Relaxed structures from a DFT study of SiH2CH3 adsorbed on Cu(111)

They can include metastable forms and reference structures, such as a clean host or a free molecule. Learned potentials proposed many of the starting structures, and made any amorphous part.

A slab (CCu64H5Si), relaxed in rev-vdW-DF2 with the first 32 atoms held:
71
Lattice="10.2041 0 0 -5.102 8.837 0 0 0 25" pbc="T T F"
Cu 1.276 0.736 6
Cu 3.826 0.736 6
Cu 6.378 0.736 6
Cu 8.929 0.736 6
Cu 0 2.946 6
Cu 2.551 2.946 6
Cu 5.102 2.946 6
Cu 7.653 2.946 6
Cu -1.276 5.155 6
Cu 1.275 5.155 6
Cu 3.826 5.155 6
Cu 6.378 5.155 6
Cu -2.551 7.364 6
Cu 0 7.364 6
Cu 2.551 7.364 6
Cu 5.102 7.364 6
Cu 0 0 8.083
Cu 2.551 0 8.083
Cu 5.102 0 8.083
Cu 7.653 0 8.083
Cu -1.276 2.209 8.083
Cu 1.275 2.209 8.083
Cu 3.826 2.209 8.083
Cu 6.378 2.209 8.083
Cu -2.551 4.418 8.083
Cu 0 4.418 8.083
Cu 2.551 4.418 8.083
Cu 5.102 4.418 8.083
Cu -3.827 6.628 8.083
Cu -1.276 6.628 8.083
Cu 1.276 6.628 8.083
Cu 3.826 6.628 8.083
Cu 5.07 1.495 10.137
Cu 7.621 1.492 10.146
Cu -1.315 3.7 10.133
Cu 1.243 3.705 10.148
Cu 3.793 3.698 10.14
Cu 6.341 3.707 10.146
Cu -0.033 5.91 10.15
Cu 5.063 5.912 10.14
Cu 1.241 8.125 10.141
Cu 3.801 8.118 10.136
Cu -0.026 1.485 10.163
Cu 2.502 1.489 10.17
Cu -2.591 5.922 10.164
Cu 2.522 5.916 10.152
Cu -3.846 8.129 10.181
Cu -1.325 8.112 10.172
Cu 3.811 0.782 12.18
Cu 6.334 0.763 12.21
Cu 8.856 0.764 12.206
Cu -0.057 2.999 12.195
Cu 2.513 2.999 12.202
Cu 5.057 2.974 12.209
Cu 7.605 2.972 12.206
Cu -1.305 5.158 12.197
Cu 1.238 5.184 12.219
Cu 3.774 5.174 12.203
Cu 6.319 5.159 12.202
Cu -0.016 7.385 12.199
Cu 2.502 7.389 12.205
Cu 5.024 7.367 12.203
Cu 1.214 0.833 12.285
Cu -2.546 7.345 12.295
H 1.374 0.77 14.08
H -2.552 7.526 14.126
Si -4.034 8.054 14.079
C 5.401 7.658 15.749
H 5.276 6.569 15.841
H 4.409 8.128 15.811
H -4.177 8.021 16.576

A slab (CCu64H5Si), relaxed in rev-vdW-DF2 with the first 32 atoms held:
71
Lattice="10.2041 0 0 -5.102 8.837 0 0 0 25" pbc="T T F"
Cu 1.276 0.736 6
Cu 3.826 0.736 6
Cu 6.378 0.736 6
Cu 8.929 0.736 6
Cu 0 2.946 6
Cu 2.551 2.946 6
Cu 5.102 2.946 6
Cu 7.653 2.946 6
Cu -1.276 5.155 6
Cu 1.275 5.155 6
Cu 3.826 5.155 6
Cu 6.378 5.155 6
Cu -2.551 7.364 6
Cu 0 7.364 6
Cu 2.551 7.364 6
Cu 5.102 7.364 6
Cu 0 0 8.083
Cu 2.551 0 8.083
Cu 5.102 0 8.083
Cu 7.653 0 8.083
Cu -1.276 2.209 8.083
Cu 1.275 2.209 8.083
Cu 3.826 2.209 8.083
Cu 6.378 2.209 8.083
Cu -2.551 4.418 8.083
Cu 0 4.418 8.083
Cu 2.551 4.418 8.083
Cu 5.102 4.418 8.083
Cu -3.827 6.628 8.083
Cu -1.276 6.628 8.083
Cu 1.276 6.628 8.083
Cu 3.826 6.628 8.083
Cu 2.517 1.49 10.145
Cu 7.621 1.488 10.149
Cu 3.796 3.703 10.143
Cu 6.347 3.704 10.14
Cu -0.03 5.918 10.127
Cu 5.069 5.911 10.142
Cu -3.862 8.116 10.142
Cu -1.307 8.115 10.15
Cu 3.796 8.117 10.14
Cu -0.037 1.511 10.178
Cu 5.07 1.493 10.152
Cu -1.298 3.695 10.163
Cu 1.228 3.7 10.176
Cu -2.568 5.901 10.152
Cu 2.506 5.908 10.161
Cu 1.242 8.118 10.156
Cu 1.246 0.737 12.197
Cu 8.868 0.737 12.2
Cu 3.788 0.761 12.214
Cu 6.331 0.763 12.221
Cu 2.533 2.964 12.184
Cu 5.061 2.973 12.214
Cu 7.584 2.965 12.186
Cu -1.303 5.204 12.228
Cu 1.222 5.216 12.232
Cu 3.785 5.179 12.201
Cu 6.336 5.18 12.199
Cu -2.595 7.39 12.208
Cu -0.047 7.412 12.216
Cu 2.51 7.396 12.208
Cu 5.06 7.381 12.208
Cu -0.048 2.92 12.323
H 0.018 2.879 14.099
Si -0.206 4.449 14.209
H 1.097 4.881 14.83
H 7.707 4.199 15.177
C -1.562 4.672 15.506
H -1.752 5.745 15.658
H -1.245 4.229 16.462

A slab (CCu64H5Si), relaxed in rev-vdW-DF2 with the first 32 atoms held:
71
Lattice="10.2041 0 0 -5.102 8.837 0 0 0 25" pbc="T T F"
Cu 1.276 0.736 6
Cu 3.826 0.736 6
Cu 6.378 0.736 6
Cu 8.929 0.736 6
Cu 0 2.946 6
Cu 2.551 2.946 6
Cu 5.102 2.946 6
Cu 7.653 2.946 6
Cu -1.276 5.155 6
Cu 1.275 5.155 6
Cu 3.826 5.155 6
Cu 6.378 5.155 6
Cu -2.551 7.364 6
Cu 0 7.364 6
Cu 2.551 7.364 6
Cu 5.102 7.364 6
Cu 0 0 8.083
Cu 2.551 0 8.083
Cu 5.102 0 8.083
Cu 7.653 0 8.083
Cu -1.276 2.209 8.083
Cu 1.275 2.209 8.083
Cu 3.826 2.209 8.083
Cu 6.378 2.209 8.083
Cu -2.551 4.418 8.083
Cu 0 4.418 8.083
Cu 2.551 4.418 8.083
Cu 5.102 4.418 8.083
Cu -3.827 6.628 8.083
Cu -1.276 6.628 8.083
Cu 1.276 6.628 8.083
Cu 3.826 6.628 8.083
Cu -0.031 1.49 10.137
Cu 2.515 1.49 10.138
Cu 5.068 1.486 10.143
Cu 3.792 3.699 10.14
Cu 6.343 3.702 10.15
Cu -2.579 5.914 10.143
Cu 5.07 5.912 10.14
Cu -3.86 8.123 10.138
Cu -1.299 8.114 10.137
Cu 7.618 1.492 10.154
Cu -1.31 3.702 10.154
Cu 1.238 3.715 10.17
Cu -0.027 5.902 10.153
Cu 2.5 5.921 10.195
Cu 1.252 8.118 10.153
Cu 3.779 8.117 10.17
Cu 1.236 0.759 12.205
Cu 3.777 0.767 12.205
Cu 6.321 0.791 12.206
Cu 8.895 0.789 12.2
Cu -0.063 2.948 12.199
Cu 2.518 2.949 12.195
Cu 5.06 2.969 12.215
Cu 7.602 2.975 12.221
Cu -1.352 5.176 12.206
Cu 3.815 5.161 12.176
Cu 6.337 5.179 12.215
Cu -2.603 7.391 12.205
Cu -0.079 7.409 12.198
Cu 5.082 7.39 12.195
Cu 1.206 5.111 12.293
Cu 2.554 7.445 12.293
H 1.361 5.194 14.109
Si 1.07 6.744 14.08
H 2.557 7.27 14.111
C 0.299 7.186 15.739
H -0.7 6.733 15.805
H 0.189 8.277 15.808
H 0.917 6.829 16.574
